Relaxed structures from a DFT study of W in place of Nb at the 180° domain wall on (11-20) in R3c LiNbO3

They can include metastable forms and reference structures, such as a clean host or a free molecule. Learned potentials proposed many of the starting structures, and made any amorphous part.

The defect with the wall at one place (Li44Nb43O132W, charge +1), relaxed in r2SCAN+rVV10:
220
Lattice="9.2254 2.9541 0 -9.2254 5.9081 0 4.6119 1.4767 28.1051" pbc="T T T"
O -1.566 2.25 0.288
O 3.063 4.883 0.329
O -6.179 5.204 0.288
O -1.546 7.838 0.335
O 3.152 2.033 0.624
O -1.46 4.988 0.622
Nb -2.808 3.508 1.305
Nb 4.103 3.521 1.253
Li 0.197 3.558 1.324
Li 7.068 3.567 1.302
Nb -7.421 6.461 1.305
Li -4.417 6.514 1.328
Nb -0.507 6.471 1.258
Li 2.458 6.52 1.299
O 5.472 4.975 1.953
O 0.861 7.928 1.954
O 5.462 2.266 2.204
O 0.849 5.219 2.203
O 0.878 1.92 2.263
O -3.735 4.875 2.264
O -1.422 3.385 2.822
O -6.034 6.338 2.822
O 3.182 3.744 2.918
O -1.431 6.696 2.919
O 7.79 3.499 3.163
O 3.178 6.453 3.163
Nb -0.523 2.03 3.829
Li 2.489 2.067 3.816
Nb -5.136 4.984 3.83
Li -2.126 5.021 3.818
Nb 1.779 4.987 3.843
Li 4.763 4.981 3.841
Nb -2.835 7.943 3.841
Li 0.15 7.936 3.841
O 0.877 3.485 4.502
O -3.736 6.44 4.502
O 0.877 0.771 4.738
O -3.735 3.726 4.739
O 5.512 3.389 4.829
O 0.899 6.343 4.829
O 3.205 4.866 5.384
O -1.407 7.82 5.384
O -1.43 2.248 5.476
O -6.042 5.203 5.477
O 3.182 2.008 5.713
O -1.43 4.962 5.713
Nb -2.829 3.506 6.387
Li 0.183 3.546 6.398
Nb 4.082 3.509 6.378
Li 7.068 3.502 6.376
Nb -7.444 6.461 6.386
Li -4.43 6.5 6.397
Nb -0.531 6.464 6.378
Li 2.455 6.457 6.375
O 5.481 4.977 7.053
O 0.868 7.932 7.053
O 5.485 2.269 7.295
O 0.873 5.224 7.294
O 0.883 1.909 7.393
O -3.729 4.863 7.393
O -1.43 3.399 7.952
O 3.15 3.745 8.01
O -6.043 6.353 7.953
O -1.463 6.699 8.01
O 7.775 3.501 8.262
O 3.164 6.454 8.261
Nb -0.502 2.031 8.909
Li 2.499 2.087 8.889
Nb -5.113 4.986 8.905
Li -2.11 5.041 8.89
Li 4.754 5.044 8.917
Li 0.141 7.998 8.916
Nb 1.792 5.004 8.966
Nb -2.822 7.957 8.967
O 0.843 3.513 9.591
O -3.77 6.466 9.593
O 5.362 3.409 9.884
O 9.963 3.727 9.926
O 0.748 6.363 9.883
O 5.352 6.681 9.929
O 3.071 4.846 10.516
O -1.54 7.799 10.515
O 7.685 5.169 10.557
O 3.074 8.119 10.555
O 2.971 2.106 10.845
O -1.645 5.062 10.85
Nb -7.2 6.512 11.448
Li 1.33 3.546 11.535
Li 8.281 3.523 11.508
Nb -2.593 3.561 11.451
Nb 4.315 3.596 11.511
Li -3.292 6.495 11.543
Li 3.669 6.479 11.517
Nb -0.297 6.551 11.51
O 5.255 5.085 12.176
O 0.644 8.039 12.174
O 0.672 1.893 12.424
O -3.945 4.839 12.44
O 5.232 2.229 12.488
O 0.621 5.18 12.485
O 2.922 3.72 13.044
O -1.689 6.676 13.045
O -1.691 3.349 13.157
O -6.302 6.307 13.15
O 7.558 3.611 13.386
O 2.94 6.564 13.393
Li 3.615 2.084 14.031
Li -1.008 5.039 14.039
Nb 2.017 5.072 14.034
Li 5.941 5.094 14.044
Nb 8.954 5.084 14.023
Nb -2.59 8.028 14.035
Nb 4.333 8.042 14.043
Li 1.331 8.039 14.051
O 0.606 3.628 14.723
O -4.008 6.591 14.724
O 5.23 3.407 14.958
O 0.606 6.349 14.956
O 9.824 3.732 15.063
O 5.196 6.697 15.089
O 7.528 5.186 15.637
O 2.901 8.153 15.635
O 2.9 4.856 15.693
O -1.714 7.819 15.694
O 2.914 2.147 15.951
O -1.725 5.105 15.951
Li 1.324 3.602 16.612
Nb 4.326 3.599 16.595
Li 8.259 3.571 16.588
Nb -0.292 6.545 16.599
Li 3.608 6.523 16.585
Nb 6.642 6.51 16.579
Li -3.28 6.568 16.605
Nb 2.006 9.495 16.581
O 5.194 5.126 17.277
O 0.583 8.068 17.274
O 9.838 4.889 17.533
O 5.183 2.253 17.604
O 0.588 5.215 17.594
O 5.169 7.862 17.587
O 2.887 3.754 18.166
O -1.747 6.686 18.162
O 7.49 6.359 18.263
O 2.919 9.273 18.265
O 7.523 3.64 18.477
O 2.924 6.623 18.518
Li 3.594 2.142 19.141
Nb 6.637 2.151 19.14
Li -1.035 5.087 19.153
Nb 2.008 5.077 19.17
Li 5.92 5.077 19.163
Nb 8.938 5.097 19.166
Li 1.267 8.039 19.166
W 4.274 8.033 19.159
O 0.601 3.653 19.838
O -4.064 6.525 19.812
O 5.191 3.374 20.053
O 0.582 6.362 20.054
O 5.149 6.74 20.099
O 9.796 3.745 20.154
O 7.475 5.22 20.712
O 2.911 8.181 20.687
O 2.912 4.894 20.794
O -1.732 7.827 20.792
O 2.894 2.157 21.04
O -1.739 5.115 21.039
Li 1.319 3.589 21.739
Nb 4.324 3.581 21.726
Li 8.22 3.597 21.701
Nb 11.231 3.609 21.729
Li -3.278 6.533 21.741
Nb -0.292 6.538 21.72
Li 3.613 6.556 21.726
Nb 6.645 6.551 21.76
O 5.217 5.116 22.353
O 0.609 8.056 22.366
O 9.827 4.86 22.625
O 5.197 7.805 22.61
O 5.21 2.247 22.692
O 0.592 5.199 22.691
O 2.897 3.73 23.25
O -1.718 6.686 23.256
O 7.554 6.37 23.367
O 2.924 9.303 23.35
O 7.526 3.639 23.595
O 2.911 6.585 23.599
Li 3.652 2.136 24.266
Nb 6.646 2.128 24.28
Li 5.915 5.022 24.294
Li -0.953 5.103 24.272
Nb 2.028 5.077 24.279
Nb 8.952 5.054 24.302
Li 1.313 7.976 24.282
Nb 4.329 8.02 24.287
O 0.641 3.599 24.935
O -3.976 6.559 24.926
O 5.23 3.351 25.169
O 0.617 6.303 25.17
O 9.854 3.706 25.271
O 5.238 6.669 25.266
O 7.548 5.179 25.828
O 2.936 8.133 25.831
O 2.974 4.839 25.886
O -1.638 7.797 25.889
O 12.179 5.078 26.144
O 7.566 8.036 26.143
Li 1.366 3.523 26.809
Li 8.242 3.539 26.787
Li -3.249 6.479 26.805
Li 3.629 6.492 26.78
Nb 6.627 6.553 26.813
Nb 2.022 9.501 26.822
Nb 4.328 3.562 26.866
Nb -0.283 6.516 26.868
O 5.28 5.06 27.47
O 0.669 8.014 27.474
O 5.379 2.212 27.764
O 9.996 4.839 27.801
O 0.766 5.166 27.764
O 5.383 7.795 27.8

The defect with the wall at one place (Li44Nb43O132W, charge +1), relaxed in r2SCAN+rVV10:
220
Lattice="9.2254 2.9541 0 -9.2254 5.9081 0 4.6119 1.4767 28.1051" pbc="T T T"
O -1.577 2.277 0.303
O 3.042 4.904 0.341
O -6.191 5.229 0.302
O -1.572 7.858 0.34
O 3.14 2.056 0.635
O -1.475 5.01 0.63
Nb 4.092 3.552 1.24
Nb -0.524 6.507 1.237
Nb -2.828 3.523 1.282
Li 0.178 3.577 1.317
Li 7.053 3.592 1.294
Nb -7.432 6.471 1.294
Li -4.433 6.532 1.325
Li 2.442 6.544 1.299
O 5.465 4.993 1.962
O 0.853 7.942 1.962
O 5.445 2.277 2.219
O 0.831 5.227 2.216
O 0.871 1.937 2.275
O -3.743 4.891 2.273
O -1.435 3.41 2.832
O -6.044 6.355 2.837
O 3.189 3.766 2.936
O -1.424 6.721 2.934
O 7.778 3.516 3.168
O 3.169 6.465 3.178
Nb -0.535 2.062 3.802
Li 2.502 2.094 3.811
Nb -5.135 5.002 3.817
Li -2.122 5.048 3.823
Nb 1.772 4.987 3.826
Li 4.767 4.98 3.839
Nb -2.835 7.947 3.828
Li 0.145 7.922 3.833
O 0.892 3.477 4.509
O -3.717 6.439 4.506
O 0.865 0.747 4.736
O -3.73 3.722 4.753
O 0.912 6.338 4.848
O 5.522 3.386 4.855
O 3.208 4.87 5.413
O -1.398 7.826 5.413
O -1.411 2.256 5.477
O -6.005 5.22 5.492
O -1.415 4.97 5.738
O 3.202 2.001 5.75
Nb -7.452 6.475 6.343
Nb -2.813 3.509 6.377
Li 0.2 3.521 6.404
Nb 4.094 3.536 6.381
Li 7.1 3.527 6.365
Li -4.42 6.47 6.377
Nb -0.515 6.487 6.386
Li 2.469 6.491 6.362
O 5.524 4.962 7.065
O 0.932 7.911 7.065
O 5.506 2.223 7.31
O 0.925 5.198 7.313
O 0.943 1.897 7.391
O -3.719 4.845 7.415
O -1.378 3.372 7.948
O -5.956 6.284 8.004
O 3.226 3.742 8.051
O -1.389 6.664 8.05
O 7.816 3.464 8.267
O 3.257 6.498 8.292
Nb -0.52 2.02 8.938
Li 2.496 2.038 8.941
W -5.083 4.991 8.944
Li -2.079 4.987 8.941
Nb -2.815 7.949 8.936
Nb 1.78 4.965 8.967
Li 4.822 4.978 8.965
Li 0.228 7.939 8.952
O 0.894 3.477 9.629
O -3.731 6.401 9.585
O 10.154 3.714 9.84
O 5.501 6.708 9.837
O 5.531 3.364 9.938
O 0.939 6.34 9.942
O 3.234 4.864 10.5
O -1.396 7.811 10.51
O 3.249 8.118 10.516
O 7.804 5.182 10.57
O 3.224 1.992 10.825
O -1.39 4.959 10.829
Li 0.155 3.548 11.517
Nb 4.091 3.518 11.51
Li 7.091 3.514 11.492
Nb 11.002 3.563 11.525
Li -4.417 6.502 11.517
Nb -0.516 6.481 11.506
Li 2.47 6.456 11.498
Nb 6.412 6.485 11.523
O 5.503 4.972 12.153
O 0.916 7.922 12.152
O 5.517 2.261 12.41
O 0.905 5.208 12.411
O 0.889 1.933 12.466
O -3.709 4.874 12.467
O -1.407 3.386 13.038
O -6.004 6.329 13.013
O 3.186 3.71 13.146
O -1.416 6.677 13.148
O 7.81 3.489 13.379
O 3.198 6.434 13.377
Li 2.476 2.023 14.059
Li -2.142 4.986 14.052
Nb 1.78 4.996 14.071
Li 4.8 5.033 14.074
Nb 8.687 4.986 14.079
Nb 4.083 7.935 14.06
Nb -2.827 7.953 14.071
Li 0.198 7.986 14.066
O 0.857 3.507 14.717
O -3.751 6.463 14.711
O 10.108 3.77 14.945
O 5.493 6.72 14.951
O 5.494 3.398 15.06
O 0.88 6.351 15.059
O 3.184 4.89 15.615
O -1.43 7.847 15.618
O 7.742 5.225 15.676
O 3.134 8.186 15.662
O 3.161 2.035 15.926
O -1.453 4.988 15.927
Nb 4.102 3.521 16.593
Li 0.135 3.595 16.595
Li 7.086 3.571 16.568
Li -4.477 6.548 16.587
Nb -0.512 6.474 16.594
Li 2.482 6.53 16.561
Nb 11.011 3.555 16.651
Nb 6.392 6.515 16.657
O 5.445 5.013 17.258
O 0.836 7.965 17.253
O 9.956 4.904 17.544
O 5.34 7.862 17.546
O 5.344 2.274 17.587
O 0.729 5.228 17.588
O 3.054 3.71 18.22
O 7.678 6.347 18.174
O -1.558 6.665 18.22
O 3.064 9.3 18.173
O 7.572 3.607 18.513
O 2.96 6.561 18.511
Nb 2.013 5.068 19.139
Nb -2.601 8.022 19.14
Li 3.662 2.074 19.186
Li -0.949 5.027 19.187
Li 5.918 5.03 19.215
Nb 8.92 5.084 19.192
Li 1.303 7.986 19.213
Nb 4.304 8.039 19.198
O 0.64 3.618 19.84
O -3.973 6.572 19.841
O 5.266 3.374 20.094
O 9.848 3.719 20.149
O 0.654 6.328 20.094
O 5.236 6.674 20.149
O 7.535 5.211 20.709
O 2.921 8.164 20.709
O 2.931 4.85 20.809
O -1.682 7.803 20.809
O 2.936 2.142 21.05
O -1.676 5.096 21.051
Li 1.349 3.616 21.728
Nb 4.336 3.609 21.727
Li 8.235 3.573 21.706
Nb 11.249 3.614 21.719
Li 3.621 6.527 21.708
Li -3.263 6.569 21.728
Nb -0.275 6.562 21.728
Nb 6.638 6.566 21.717
O 5.236 5.11 22.39
O 0.623 8.064 22.39
O 9.847 4.869 22.627
O 5.234 7.823 22.626
O 5.213 2.252 22.719
O 0.6 5.206 22.72
O 2.906 3.728 23.274
O -1.706 6.683 23.275
O 7.542 6.346 23.364
O 2.929 9.301 23.364
O 7.541 3.632 23.602
O 2.929 6.586 23.602
Li 3.657 2.137 24.264
Nb 6.64 2.129 24.263
Li -0.956 5.091 24.263
Nb 2.03 5.083 24.265
Li 5.931 5.05 24.288
Nb 8.941 5.087 24.276
Li 1.319 8.004 24.285
Nb 4.331 8.04 24.275
O 0.629 3.618 24.941
O -3.984 6.572 24.942
O 5.237 3.373 25.186
O 0.624 6.328 25.185
O 9.841 3.733 25.283
O 5.229 6.687 25.282
O 7.542 5.197 25.841
O 2.929 8.15 25.841
O 2.958 4.851 25.9
O -1.655 7.807 25.901
O 7.558 8.051 26.149
O 12.172 5.096 26.152
Li 1.352 3.548 26.803
Li 8.221 3.559 26.78
Nb 11.227 3.608 26.799
Li -3.263 6.503 26.806
Li 3.614 6.51 26.777
Nb -0.299 6.554 26.847
Nb 6.617 6.564 26.802
Nb 4.318 3.593 26.853
O 5.268 5.083 27.48
O 0.654 8.038 27.482
O 5.357 2.234 27.776
O 9.987 4.867 27.819
O 0.74 5.186 27.769
O 5.373 7.82 27.817

The defect with the wall at one place (Li44Nb43O132W, charge +1), relaxed in r2SCAN+rVV10:
220
Lattice="9.2254 2.9541 0 -9.2254 5.9081 0 4.6119 1.4767 28.1051" pbc="T T T"
O -1.586 2.268 0.303
O 3.039 4.898 0.338
O -6.196 5.223 0.299
O -1.573 7.852 0.339
O 3.132 2.048 0.629
O -1.481 5.003 0.631
Nb 4.086 3.541 1.242
Nb -0.525 6.494 1.243
Nb -2.819 3.505 1.29
Li 0.183 3.57 1.325
Li 7.048 3.577 1.298
Nb -7.443 6.47 1.289
Li -4.434 6.527 1.318
Li 2.432 6.537 1.293
O 5.456 4.987 1.962
O 0.845 7.942 1.96
O 5.44 2.273 2.212
O 0.828 5.229 2.212
O 0.861 1.93 2.274
O -3.752 4.886 2.277
O -1.44 3.399 2.835
O -6.054 6.356 2.832
O 3.172 3.761 2.926
O -1.441 6.715 2.927
O 7.772 3.513 3.17
O 3.158 6.47 3.166
Nb -0.537 2.046 3.82
Li 2.476 2.088 3.812
Nb -5.14 5.003 3.797
Li -2.129 5.039 3.81
Nb 1.769 4.993 3.833
Li 4.748 4.977 3.84
Nb -2.847 7.944 3.833
Li 0.133 7.934 3.837
O 0.873 3.489 4.503
O -3.742 6.443 4.511
O -3.755 3.722 4.746
O 0.863 0.771 4.751
O 5.508 3.394 4.84
O 0.894 6.347 4.841
O 3.201 4.872 5.392
O -1.414 7.826 5.394
O -1.427 2.262 5.49
O -6.041 5.211 5.485
O 3.176 2.015 5.72
O -1.44 4.967 5.722
Nb -2.843 3.507 6.369
Nb 4.08 3.517 6.374
Li 7.06 3.509 6.371
Li 0.19 3.556 6.371
Nb -7.424 6.431 6.359
Li -4.419 6.497 6.401
Nb -0.536 6.473 6.373
Li 2.46 6.452 6.377
O 5.485 4.98 7.062
O 0.87 7.931 7.063
O 5.485 2.27 7.305
O 0.87 5.217 7.304
O 0.892 1.909 7.396
O -3.73 4.858 7.41
O -1.433 3.411 7.972
O 3.158 3.752 8.017
O -6.044 6.356 7.969
O -1.459 6.706 8.016
O 7.78 3.507 8.27
O 3.161 6.456 8.278
Nb -0.472 2.049 8.841
Li 2.533 2.098 8.886
Nb -5.116 4.994 8.913
Li 4.746 5.04 8.921
Li -2.119 5.058 8.895
Li 0.127 7.976 8.922
Nb 6.404 2.052 8.969
Nb 1.787 5.003 8.965
O 0.858 3.497 9.601
O -3.765 6.466 9.601
O 5.366 3.409 9.898
O 9.977 3.701 9.936
O 0.741 6.348 9.894
O 5.342 6.681 9.962
O 3.076 4.838 10.526
O -1.531 7.8 10.516
O 7.721 5.157 10.555
O 3.081 8.12 10.575
O 2.975 2.098 10.867
O -1.665 5.058 10.864
Nb -2.556 3.5 11.422
Nb -7.236 6.511 11.421
Li 8.293 3.517 11.492
Nb 4.309 3.6 11.518
Li -3.283 6.495 11.546
Nb -0.308 6.543 11.524
Li 3.674 6.471 11.506
Li 1.328 3.544 11.551
O 5.26 5.091 12.184
O 0.646 8.029 12.188
O 0.688 1.883 12.448
O 5.219 2.218 12.5
O -3.987 4.861 12.496
O 0.624 5.179 12.487
O 2.92 3.733 13.046
O -1.712 6.669 13.041
O -1.696 3.359 13.149
O -6.263 6.259 13.167
O 7.568 3.607 13.354
O 2.971 6.581 13.407
Li 3.595 2.097 14.018
Nb 6.642 2.156 14.021
Li -1.035 5.044 14.032
W 4.298 8.045 14.03
Nb 2.014 5.081 14.051
Li 5.944 5.109 14.059
Nb 8.951 5.096 14.053
Li 1.315 8.053 14.064
O 0.62 3.637 14.731
O -4.032 6.515 14.711
O 5.225 3.372 14.941
O 0.616 6.354 14.942
O 5.151 6.733 15.009
O 9.804 3.734 15.057
O 7.488 5.204 15.6
O 2.924 8.162 15.587
O 2.914 4.867 15.684
O -1.724 7.807 15.677
O 2.916 2.144 15.924
O -1.717 5.104 15.925
Li 1.329 3.587 16.62
Nb 4.332 3.577 16.604
Li 8.232 3.584 16.587
Li -3.27 6.534 16.62
Nb -0.283 6.535 16.599
Li 3.622 6.546 16.598
Nb 6.644 6.543 16.628
Nb 2.019 9.5 16.602
O 5.213 5.112 17.24
O 0.604 8.054 17.253
O 9.839 4.869 17.511
O 5.212 7.817 17.5
O 5.215 2.248 17.582
O 0.596 5.202 17.581
O 2.908 3.725 18.152
O 7.534 6.359 18.247
O -1.708 6.682 18.157
O 2.908 9.297 18.242
O 7.521 3.638 18.491
O 2.907 6.585 18.492
Li 3.63 2.108 19.16
Li 5.931 5.048 19.166
Nb 8.961 5.049 19.172
Li -0.972 5.072 19.163
Nb 2.032 5.064 19.161
Nb -2.577 8.021 19.163
Li 1.327 8.003 19.156
Nb 4.339 8.012 19.164
O 0.611 3.624 19.818
O -4.004 6.582 19.813
O 5.213 3.385 20.058
O 9.836 3.714 20.148
O 0.601 6.338 20.058
O 5.221 6.675 20.145
O 7.528 5.202 20.72
O 2.917 8.153 20.724
O 2.921 4.87 20.798
O -1.69 7.828 20.801
O 2.909 2.148 21.052
O -1.704 5.105 21.05
Li 1.334 3.572 21.723
Nb 4.341 3.579 21.721
Li 8.253 3.583 21.722
Li -3.28 6.527 21.72
Nb -0.27 6.534 21.721
Li 3.643 6.536 21.717
Nb 6.65 6.538 21.718
Nb 2.04 9.489 21.723
O 5.228 5.099 22.376
O 0.617 8.052 22.379
O 9.832 4.852 22.627
O 5.22 7.809 22.628
O 5.219 2.236 22.699
O 0.607 5.19 22.698
O 2.908 3.728 23.265
O -1.703 6.68 23.264
O 7.54 6.346 23.368
O 2.929 9.302 23.373
O 7.53 3.628 23.604
O 2.918 6.583 23.605
Li 3.648 2.129 24.269
Li 5.929 5.038 24.282
Li -0.963 5.082 24.27
Nb 2.03 5.074 24.267
Nb 8.944 5.072 24.276
Nb -2.58 8.023 24.266
Li 1.312 7.991 24.289
Nb 4.332 8.027 24.277
O 0.631 3.611 24.935
O -3.982 6.566 24.936
O 5.228 3.362 25.177
O 0.614 6.313 25.178
O 9.838 3.721 25.282
O 5.225 6.673 25.281
O 7.538 5.188 25.841
O 2.926 8.142 25.842
O 2.957 4.846 25.899
O -1.654 7.8 25.896
O 12.165 5.091 26.151
O 7.553 8.043 26.15
Li 1.345 3.535 26.805
Li 8.229 3.549 26.78
Nb 4.316 3.584 26.844
Nb 11.228 3.599 26.805
Li -3.267 6.49 26.806
Li 3.614 6.505 26.782
Nb 6.614 6.552 26.804
Nb -0.299 6.535 26.853
O 5.262 5.071 27.481
O 0.651 8.025 27.479
O 5.35 2.224 27.768
O 9.979 4.856 27.814
O 0.741 5.178 27.773
O 5.366 7.81 27.813

The defect with the wall at one place (Li44Nb43O132W, charge +1), relaxed in r2SCAN+rVV10:
220
Lattice="9.2254 2.9541 0 -9.2254 5.9081 0 4.6119 1.4767 28.1051" pbc="T T T"
O -1.58 2.267 0.297
O 3.036 4.901 0.342
O -6.192 5.221 0.295
O -1.577 7.855 0.342
O 3.131 2.051 0.629
O -1.482 5.005 0.63
Nb 4.083 3.546 1.239
Nb -0.53 6.5 1.241
Nb -2.826 3.516 1.298
Li 0.169 3.57 1.323
Li 7.047 3.586 1.296
Nb -7.443 6.474 1.297
Li -4.444 6.525 1.32
Li 2.431 6.542 1.293
O 5.458 4.985 1.959
O 0.845 7.939 1.958
O 5.431 2.272 2.215
O 0.818 5.227 2.215
O 0.859 1.931 2.267
O -3.754 4.886 2.267
O -1.44 3.4 2.828
O -6.053 6.356 2.826
O 3.171 3.767 2.932
O -1.442 6.72 2.932
O 7.763 3.51 3.173
O 3.148 6.467 3.17
Nb -0.545 2.046 3.825
Li 2.476 2.088 3.815
Nb -5.156 5.002 3.815
Li -2.133 5.04 3.81
Nb 1.759 4.992 3.827
Li 4.751 4.978 3.833
Nb -2.857 7.945 3.829
Li 0.137 7.936 3.832
O 0.87 3.487 4.503
O -3.745 6.441 4.507
O 0.858 0.768 4.741
O -3.76 3.719 4.732
O 5.495 3.387 4.852
O 0.881 6.34 4.852
O 3.183 4.881 5.413
O -1.43 7.834 5.413
O -1.433 2.267 5.479
O -6.05 5.218 5.475
O 3.171 2.022 5.728
O -1.443 4.974 5.726
Nb -2.869 3.533 6.375
Li 0.151 3.541 6.371
Nb 4.064 3.537 6.377
Li 7.055 3.543 6.369
Nb -7.461 6.47 6.377
Li -4.466 6.488 6.393
Nb -0.548 6.489 6.372
Li 2.453 6.49 6.377
O 5.489 4.973 7.062
O 0.876 7.925 7.062
O 5.48 2.25 7.317
O 0.866 5.2 7.316
O 0.875 1.92 7.383
O -3.739 4.872 7.382
O -6.039 6.347 7.949
O -1.432 3.403 7.95
O -1.432 6.687 8.049
O 3.184 3.729 8.053
O 7.783 3.502 8.276
O 3.173 6.443 8.286
Li 2.476 2.047 8.928
Nb -0.533 2.057 8.885
Nb -5.163 4.999 8.94
Li -2.169 5.005 8.938
Nb 1.77 4.985 8.942
Nb -2.838 7.932 8.94
Li 4.779 5.017 8.955
Li 0.159 7.953 8.952
O 0.865 3.486 9.618
O -3.752 6.451 9.618
O 10.082 3.724 9.854
O 5.474 6.714 9.877
O 5.499 3.383 9.974
O 0.88 6.337 9.963
O 3.181 4.874 10.525
O -1.422 7.835 10.513
O 7.755 5.22 10.569
O 3.148 8.184 10.586
O 3.151 2.015 10.841
O -1.466 4.985 10.83
Li 7.122 3.543 11.415
Nb 4.105 3.513 11.471
Nb 10.981 3.536 11.489
Li 0.186 3.579 11.486
Nb 6.45 6.425 11.494
Li -4.48 6.516 11.474
Nb -0.513 6.468 11.479
Li 2.484 6.518 11.451
O 5.454 4.99 12.168
O 0.844 7.954 12.166
O 0.76 1.932 12.452
O 5.326 2.232 12.506
O -3.908 4.858 12.503
O 0.75 5.222 12.483
O -1.536 3.387 13.072
O 3.064 3.709 13.116
O -6.119 6.279 13.103
O -1.565 6.644 13.112
O 7.596 3.585 13.369
O 2.995 6.57 13.423
Nb 6.644 2.131 14.005
Nb 2.018 5.056 14.028
W 4.3 8.037 14.041
Li 3.668 2.076 14.063
Li -0.961 5.025 14.073
Li 5.897 5.034 14.114
Nb 8.927 5.092 14.092
Li 1.296 7.981 14.106
O 0.657 3.613 14.739
O -3.989 6.486 14.726
O 5.269 3.339 14.979
O 9.837 3.708 15.034
O 0.659 6.321 14.979
O 5.183 6.706 14.997
O 7.507 5.206 15.573
O 2.952 8.165 15.559
O 2.935 4.846 15.696
O -1.703 7.783 15.694
O 2.942 2.128 15.925
O -1.687 5.086 15.926
Li 1.35 3.609 16.627
Nb 4.334 3.588 16.616
Li 8.218 3.561 16.59
Nb -0.278 6.545 16.609
Li 3.612 6.528 16.589
Li -3.256 6.557 16.627
Nb 6.64 6.561 16.633
Nb 2.025 9.509 16.602
O 5.236 5.107 17.249
O 0.625 8.054 17.258
O 9.854 4.863 17.5
O 5.23 7.812 17.493
O 5.213 2.247 17.605
O 0.596 5.2 17.602
O 2.911 3.716 18.162
O 7.548 6.35 18.236
O -1.703 6.673 18.169
O 2.924 9.287 18.23
O 7.533 3.632 18.489
O 2.92 6.579 18.488
Li 3.646 2.105 19.159
Li 5.946 5.04 19.171
Nb 8.971 5.043 19.171
Li -0.956 5.069 19.163
Nb 2.036 5.064 19.162
Nb -2.574 8.02 19.164
Li 1.339 7.998 19.16
Nb 4.346 8.006 19.17
O 0.618 3.614 19.821
O -3.998 6.571 19.817
O 5.222 3.383 20.065
O 9.847 3.709 20.141
O 0.611 6.336 20.065
O 5.231 6.669 20.14
O 7.538 5.2 20.714
O 2.926 8.152 20.718
O 2.924 4.869 20.801
O -1.688 7.826 20.804
O 2.915 2.143 21.049
O -1.697 5.1 21.049
Li 1.341 3.573 21.728
Nb 4.343 3.579 21.725
Li 8.254 3.579 21.724
Li -3.272 6.528 21.727
Nb -0.268 6.534 21.726
Li 3.644 6.531 21.721
Nb 6.658 6.535 21.719
Nb 2.046 9.488 21.725
O 5.235 5.099 22.376
O 0.624 8.052 22.378
O 9.839 4.848 22.626
O 5.226 7.804 22.627
O 5.22 2.234 22.7
O 0.607 5.189 22.7
O 2.91 3.728 23.264
O -1.702 6.681 23.264
O 7.548 6.346 23.367
O 2.937 9.302 23.371
O 7.533 3.629 23.604
O 2.921 6.584 23.604
Li 3.654 2.134 24.273
Li 5.927 5.031 24.286
Li -0.959 5.087 24.272
Nb 2.032 5.075 24.272
Nb 8.949 5.071 24.276
Nb -2.579 8.027 24.272
Li 1.312 7.984 24.29
Nb 4.338 8.024 24.277
O 0.636 3.606 24.936
O -3.976 6.56 24.937
O 5.229 3.356 25.178
O 0.617 6.309 25.178
O 9.841 3.717 25.281
O 5.229 6.67 25.281
O 7.543 5.189 25.842
O 2.931 8.142 25.843
O 2.964 4.845 25.896
O -1.648 7.799 25.895
O 12.165 5.088 26.151
O 7.553 8.042 26.151
Li 1.352 3.534 26.809
Li 8.229 3.548 26.782
Nb 11.227 3.597 26.802
Li -3.26 6.488 26.81
Li 3.615 6.503 26.784
Nb 6.614 6.551 26.803
Nb 4.316 3.578 26.857
Nb -0.297 6.531 26.86
O 5.266 5.07 27.48
O 0.654 8.024 27.479
O 5.357 2.219 27.767
O 9.976 4.855 27.815
O 0.745 5.173 27.768
O 5.364 7.809 27.814
